Relaxed crystal structures

HgBeO2 (Immm), relaxed in r2SCAN+rVV10:
{"group": "Immm", "cell": {"a": 4.47, "b": 5.092, "c": 9.805}, "sites": [["Hg", "4i", 0, 0, 0.324], ["Be", "4e", 0.2505, 0, 0], ["O", "4h", 0, 0.2655, 0.5], ["O", "4i", 0, 0, 0.1186]]}

HgBeO2 (Pna21), relaxed in r2SCAN+rVV10:
{"group": "Pna2_1", "cell": {"a": 5.175, "b": 6.519, "c": 5.112}, "sites": [["Hg", "4a", 0.0592, 0.6275, 0.996], ["Be", "4a", 0.0591, 0.1245, 0.0033], ["O", "4a", 0.0273, 0.0679, 0.3169], ["O", "4a", 0.1309, 0.6777, 0.4394]]}

HgBeO2 (P21), relaxed in r2SCAN+rVV10:
{"group": "P2_1", "cell": {"a": 5.126, "b": 4.09, "c": 18.721, "beta": 93.27}, "sites": [["Be", "2a", 0.1339, 0.0248, 0.0343], ["Be", "2a", 0.6416, 0.0854, 0.0163], ["Be", "2a", 0.3775, 0.501, 0.1155], ["Be", "2a", 0.9562, 0.5, 0.1124], ["O", "2a", 0.3872, 0.2695, 0.0317], ["O", "2a", 0.8914, 0.2678, 0.0416], ["O", "2a", 0.1703, 0.7628, 0.0919], ["O", "2a", 0.6728, 0.608, 0.1378], ["O", "2a", 0.1827, 0.3112, 0.1716], ["O", "2a", 0.22, 0.8017, 0.3585], ["O", "2a", 0.7081, 0.2995, 0.2922], ["O", "2a", 0.7431, 0.7117, 0.4676], ["Hg", "2a", 0.2012, 0.5463, 0.2661], ["Hg", "2a", 0.2384, 0.4982, 0.4442], ["Hg", "2a", 0.6892, -0.0338, 0.2122], ["Hg", "2a", 0.7257, 0.0167, 0.3816]]}

HgBeO2 (P21), relaxed in r2SCAN+rVV10:
{"group": "P2_1", "cell": {"a": 6.174, "b": 3.765, "c": 16.726, "beta": 84.97}, "sites": [["Be", "2a", 0.5129, 0.8, 0.107], ["Be", "2a", 0.2217, 0.2564, 0.0915], ["Be", "2a", 0.9337, 0.7457, 0.0557], ["Be", "2a", 0.6585, 0.2515, 0.0208], ["O", "2a", 0.3368, 0.0062, 0.1609], ["O", "2a", 0.0172, 0.4873, 0.125], ["O", "2a", 0.7273, -0.0221, 0.0872], ["O", "2a", 0.4373, 0.4957, 0.0539], ["O", "2a", 0.1447, -0.0045, 0.02], ["O", "2a", 0.5593, 0.6221, 0.3304], ["O", "2a", 1.0182, 1.0711, 0.3267], ["O", "2a", 0.749, 0.9489, 0.5028], ["Hg", "2a", 0.4562, 0.2998, 0.2469], ["Hg", "2a", -0.0124, 0.7557, 0.2291], ["Hg", "2a", 0.6553, 0.287, 0.4169], ["Hg", "2a", 0.1351, 0.759, 0.4115]]}

HgBeO2 (P21), relaxed in r2SCAN+rVV10:
{"group": "P2_1", "cell": {"a": 6.113, "b": 3.724, "c": 41.366, "beta": 87.32}, "sites": [["Be", "2a", 0.648, 0.2468, 0.0073], ["Be", "2a", 0.9433, 0.747, 0.0217], ["Be", "2a", 0.2402, 0.2473, 0.0362], ["Be", "2a", 0.5361, 0.7464, 0.0509], ["Be", "2a", 0.8313, 0.2462, 0.0657], ["Be", "2a", 0.1237, 0.75, 0.0791], ["Be", "2a", 0.4309, 0.2473, 0.0946], ["Be", "2a", 0.7141, 0.7464, 0.1101], ["Be", "2a", 0.0065, 0.257, 0.1245], ["Be", "2a", 0.3, 0.7982, 0.1308], ["O", "2a", 0.1479, -0.0038, 0.0073], ["O", "2a", 0.4439, 0.4966, 0.0218], ["O", "2a", 0.7402, -0.004, 0.0364], ["O", "2a", 0.035, 0.4963, 0.0508], ["O", "2a", 0.3306, -0.0029, 0.0652], ["O", "2a", 0.6295, 0.4948, 0.0797], ["O", "2a", 0.9242, -0.0017, 0.0951], ["O", "2a", 0.2162, 0.4958, 0.1088], ["O", "2a", 0.5112, 0.9815, 0.1225], ["O", "2a", 0.8053, 0.4897, 0.1383], ["O", "2a", 0.1291, 0.0055, 0.1527], ["O", "2a", 0.3692, 0.6312, 0.221], ["O", "2a", 0.831, 0.0725, 0.2201], ["O", "2a", 0.58, 0.9575, 0.291], ["O", "2a", 0.0803, 0.446, 0.2897], ["O", "2a", 0.8047, 0.6139, 0.3607], ["O", "2a", 0.3005, 0.1072, 0.3597], ["O", "2a", 0.0277, 0.9544, 0.4304], ["O", "2a", 0.525, 0.4548, 0.4298], ["O", "2a", 0.251, 0.6111, 0.5003], ["Hg", "2a", 0.2585, 0.3031, 0.1873], ["Hg", "2a", 0.7866, 0.7562, 0.1806], ["Hg", "2a", 0.4764, 0.2934, 0.2559], ["Hg", "2a", 0.956, 0.7604, 0.2549], ["Hg", "2a", 0.6918, 0.2832, 0.3261], ["Hg", "2a", 0.1906, 0.7798, 0.3244], ["Hg", "2a", 0.9164, 0.2846, 0.3956], ["Hg", "2a", 0.4126, 0.7807, 0.3947], ["Hg", "2a", 0.1393, 0.2821, 0.4654], ["Hg", "2a", 0.637, 0.7836, 0.4647]]}

HgBeO2 (P1), relaxed in r2SCAN+rVV10:
{"group": "P1", "cell": {"a": 5.498, "b": 3.804, "c": 18.342, "alpha": 84.08, "beta": 95.51, "gamma": 90.48}, "sites": [["Be", "1a", 0.25, 0.5, 0], ["Be", "1a", 0.7594, 0.5318, 0.0165], ["Be", "1a", 0.0295, 0.9508, 0.0721], ["Be", "1a", 0.5202, 0.9571, 0.069], ["Be", "1a", 0.296, 0.4137, 0.1491], ["Be", "1a", 0.8047, 0.4151, 0.1514], ["Be", "1a", 0.0749, 0.891, 0.2212], ["Be", "1a", 0.5659, 0.9389, 0.2042], ["O", "1a", -0.0002, 0.7218, 0.0014], ["O", "1a", 0.5084, 0.716, 0.0024], ["O", "1a", 0.275, 0.1954, 0.072], ["O", "1a", 0.7765, 0.1934, 0.0737], ["O", "1a", 0.0497, 0.6573, 0.1489], ["O", "1a", 0.5501, 0.6568, 0.1474], ["O", "1a", 0.3265, 0.1124, 0.2185], ["O", "1a", 0.8186, 0.111, 0.2194], ["O", "1a", 0.1038, 0.6687, 0.3048], ["O", "1a", 0.7401, 0.8819, 0.4165], ["O", "1a", 0.2674, 0.1544, 0.4674], ["O", "1a", 0.9073, 0.3663, 0.5832], ["O", "1a", 0.4393, 0.6643, 0.6373], ["O", "1a", 0.0792, 0.8769, 0.7527], ["O", "1a", 0.6099, 0.1453, 0.8051], ["O", "1a", 0.248, 0.3457, 0.9176], ["Hg", "1a", 0.4199, 0.774, 0.3618], ["Hg", "1a", 0.9071, 0.2671, 0.3523], ["Hg", "1a", 0.5861, 0.261, 0.5261], ["Hg", "1a", 0.0852, 0.7615, 0.5249], ["Hg", "1a", 0.76, 0.767, 0.6949], ["Hg", "1a", 0.2591, 0.2698, 0.6946], ["Hg", "1a", 0.927, 0.2277, 0.8648], ["Hg", "1a", 0.43, 0.7524, 0.8625]]}

HgBeO2 (P1), relaxed in r2SCAN+rVV10:
{"group": "P1", "cell": {"a": 5.487, "b": 3.761, "c": 44.914, "alpha": 89.99, "beta": 87.22, "gamma": 90.61}, "sites": [["Be", "1a", 0.25, 0.5, 0], ["Be", "1a", 0.7496, 0.5392, 0.0066], ["Be", "1a", 0.9936, 0.9854, 0.0292], ["Be", "1a", 0.4858, 0.9878, 0.0293], ["Be", "1a", 0.2274, 0.4829, 0.0597], ["Be", "1a", 0.7271, 0.4836, 0.0608], ["Be", "1a", 0.9662, 0.9822, 0.0898], ["Be", "1a", 0.4648, 0.9821, 0.0898], ["Be", "1a", 0.2035, 0.4821, 0.1198], ["Be", "1a", 0.7037, 0.4824, 0.12], ["Be", "1a", 0.9419, 0.9819, 0.1498], ["Be", "1a", 0.4417, 0.9822, 0.1496], ["Be", "1a", 0.1792, 0.4813, 0.1797], ["Be", "1a", 0.6806, 0.4815, 0.1797], ["Be", "1a", 0.9182, 0.9816, 0.2099], ["Be", "1a", 0.4181, 0.9824, 0.2087], ["Be", "1a", 0.1519, 0.4844, 0.2404], ["Be", "1a", 0.66, 0.4854, 0.2401], ["Be", "1a", 0.8951, 0.9978, 0.2697], ["Be", "1a", 0.396, 0.0372, 0.2628], ["O", "1a", 0.9979, 0.7224, 0.0003], ["O", "1a", 0.5059, 0.7195, 0.0013], ["O", "1a", 0.2393, 0.2306, 0.0295], ["O", "1a", 0.7403, 0.2297, 0.0303], ["O", "1a", 0.9776, 0.7317, 0.06], ["O", "1a", 0.4777, 0.732, 0.0601], ["O", "1a", 0.2158, 0.2313, 0.0898], ["O", "1a", 0.7158, 0.2305, 0.0901], ["O", "1a", 0.954, 0.7308, 0.1199], ["O", "1a", 0.4539, 0.7307, 0.1198], ["O", "1a", 0.192, 0.2305, 0.1497], ["O", "1a", 0.6922, 0.2305, 0.1498], ["O", "1a", 0.9302, 0.7306, 0.1798], ["O", "1a", 0.4303, 0.7298, 0.1795], ["O", "1a", 0.1685, 0.2307, 0.2096], ["O", "1a", 0.6683, 0.2306, 0.2096], ["O", "1a", 0.9062, 0.729, 0.2401], ["O", "1a", 0.4069, 0.7279, 0.2393], ["O", "1a", 0.1496, 0.2183, 0.2688], ["O", "1a", 0.6413, 0.2192, 0.2686], ["O", "1a", 0.8818, 0.8146, 0.3035], ["O", "1a", 0.4656, 0.0748, 0.3493], ["O", "1a", 0.9698, 0.3831, 0.3697], ["O", "1a", 0.5544, 0.6461, 0.4172], ["O", "1a", 0.0612, 0.978, 0.4389], ["O", "1a", 0.6479, 0.235, 0.486], ["O", "1a", 0.1526, 0.5615, 0.5078], ["O", "1a", 0.7391, 0.819, 0.5549], ["O", "1a", 0.2441, 0.1463, 0.5767], ["O", "1a", 0.8306, 0.4038, 0.6238], ["O", "1a", 0.3355, 0.7308, 0.6456], ["O", "1a", 0.922, 0.9883, 0.6927], ["O", "1a", 0.427, 0.3154, 0.7145], ["O", "1a", 0.0135, 0.5729, 0.7616], ["O", "1a", 0.5184, 0.8998, 0.7834], ["O", "1a", 0.105, 0.1569, 0.8305], ["O", "1a", 0.6103, 0.4848, 0.8523], ["O", "1a", 0.1951, 0.7483, 0.8997], ["O", "1a", 0.7025, 0.056, 0.9206], ["O", "1a", 0.2878, 0.3036, 0.9666], ["Hg", "1a", 0.1709, 0.9433, 0.3269], ["Hg", "1a", 0.662, 0.4315, 0.3229], ["Hg", "1a", 0.2604, 0.5155, 0.3938], ["Hg", "1a", 0.7602, 0.0156, 0.3933], ["Hg", "1a", 0.3546, 0.1059, 0.4624], ["Hg", "1a", 0.8544, 0.6063, 0.4624], ["Hg", "1a", 0.4459, 0.6901, 0.5313], ["Hg", "1a", 0.9458, 0.1901, 0.5313], ["Hg", "1a", 0.5375, 0.2749, 0.6002], ["Hg", "1a", 0.0374, 0.7749, 0.6002], ["Hg", "1a", 0.6289, 0.8594, 0.6691], ["Hg", "1a", 0.1288, 0.3594, 0.6691], ["Hg", "1a", 0.7203, 0.444, 0.738], ["Hg", "1a", 0.2203, 0.944, 0.738], ["Hg", "1a", 0.8117, 0.0283, 0.807], ["Hg", "1a", 0.3116, 0.5283, 0.8069], ["Hg", "1a", 0.9034, 0.6138, 0.8759], ["Hg", "1a", 0.4027, 0.1157, 0.8759], ["Hg", "1a", 0.9916, 0.1647, 0.945], ["Hg", "1a", 0.496, 0.6894, 0.9444]]}

HgBeO2 (P41212), relaxed in r2SCAN+rVV10:
{"group": "P4_12_12", "cell": {"a": 5.18, "c": 6.522}, "sites": [["Hg", "4a", 0.7324, 0.7324, 0], ["Be", "4a", 0.3052, 0.3052, 0], ["O", "8b", 0.233, 0.1188, 0.1941]]}

HgBeO2 (P1), relaxed in r2SCAN+rVV10:
{"group": "P1", "cell": {"a": 4.816, "b": 4.399, "c": 18.456, "alpha": 91, "beta": 89.42, "gamma": 90.2}, "sites": [["Be", "1a", 0.5, 0.01, 0.009], ["Be", "1a", 0.7844, 0.4898, -0.0063], ["Be", "1a", 0.9597, -0.0134, 0.0628], ["Be", "1a", 0.2861, 0.4864, 0.0579], ["Be", "1a", 0.4593, -0.0087, 0.1418], ["Be", "1a", 0.7855, 0.4932, 0.1384], ["Be", "1a", 0.9629, 0.0074, 0.2074], ["Be", "1a", 0.2462, 0.5212, 0.1905], ["O", "1a", 0.4693, 0.3484, -0.0065], ["O", "1a", 0.7789, 0.8538, -0.0044], ["O", "1a", 0.9624, 0.3639, 0.0624], ["O", "1a", 0.2859, 0.8616, 0.0629], ["O", "1a", 0.4601, 0.3663, 0.1372], ["O", "1a", 0.7834, 0.8698, 0.1379], ["O", "1a", 0.9666, 0.3679, 0.2052], ["O", "1a", 0.2737, 0.863, 0.2063], ["O", "1a", 0.8128, 0.9058, 0.2863], ["O", "1a", 0.4451, 0.5787, 0.4008], ["O", "1a", 0.9299, 0.2383, 0.4551], ["O", "1a", 0.56, 0.9109, 0.5719], ["O", "1a", 0.1508, 0.3958, 0.6304], ["O", "1a", 0.7814, 0.069, 0.7475], ["O", "1a", 0.2671, 0.7255, 0.8006], ["O", "1a", 0.919, 0.4201, 0.9113], ["Hg", "1a", 0.1263, 0.7435, 0.3455], ["Hg", "1a", 0.6258, 0.2531, 0.3387], ["Hg", "1a", 0.2469, 0.0748, 0.5125], ["Hg", "1a", 0.7464, 0.5732, 0.5148], ["Hg", "1a", 0.4636, 0.2307, 0.6899], ["Hg", "1a", 0.9652, 0.7335, 0.6879], ["Hg", "1a", 0.5909, 0.5616, 0.8537], ["Hg", "1a", 0.09, 0.0482, 0.8653]]}

HgBeO2 (I213), relaxed in r2SCAN+rVV10:
{"group": "I2_13", "cell": {"a": 8.576}, "sites": [["Hg", "12b", 0.8235, 0, 0.25], ["Be", "12b", 0.2127, 0, 0.25], ["O", "24c", 0.1292, 0.3289, 0.0963]]}

HgBeO2 (P42/mmc), relaxed in r2SCAN+rVV10:
{"group": "P4_2/mmc", "cell": {"a": 2.912, "c": 11.236}, "sites": [["Hg", "2c", 0, 0.5, 0], ["Be", "2e", 0, 0, 0.25], ["O", "4i", 0, 0.5, 0.1757]]}

ZnBeO2 (P42/mmc), relaxed in r2SCAN+rVV10:
{"group": "P4_2/mmc", "cell": {"a": 2.843, "c": 10.428}, "sites": [["Zn", "2c", 0, 0.5, 0], ["Be", "2e", 0, 0, 0.25], ["O", "4i", 0, 0.5, 0.1668]]}

HgBeO2 (P21), relaxed in r2SCAN+rVV10:
{"group": "P2_1", "cell": {"a": 5.468, "b": 3.794, "c": 27.242, "beta": 91.11}, "sites": [["Hg", "2a", 0.0627, -0.0003, 0.057], ["Hg", "2a", 0.1819, 0.4534, 0.1714], ["Hg", "2a", 0.2025, 0.9286, 0.7172], ["Hg", "2a", 0.3079, 0.9335, 0.2887], ["Hg", "2a", 0.3205, 0.4494, 0.8308], ["Hg", "2a", 0.4364, 1, 0.9422], ["Be", "2a", 0.1112, 0.3729, 0.3767], ["Be", "2a", 0.1217, 0.3898, 0.475], ["Be", "2a", 0.1283, 0.3862, 0.5752], ["Be", "2a", 0.3636, 0.8853, 0.4248], ["Be", "2a", 0.3763, 0.8888, 0.5231], ["Be", "2a", 0.3853, 0.833, 0.612], ["O", "2a", 0.0222, 0.305, 0.7902], ["O", "2a", 0.1006, 0.5579, 0.3211], ["O", "2a", 0.118, 0.6419, 0.4252], ["O", "2a", 0.1275, 0.64, 0.5243], ["O", "2a", 0.1311, 0.8585, 0.9036], ["O", "2a", 0.1407, 0.6523, 0.6215], ["O", "2a", 0.2643, 0.6491, 0.018], ["O", "2a", 0.3667, 0.1516, 0.3781], ["O", "2a", 0.3736, 0.0954, 0.1312], ["O", "2a", 0.3728, 0.1409, 0.4751], ["O", "2a", 0.3826, 0.1427, 0.5736], ["O", "2a", 0.4963, 0.2764, 0.2455]]}
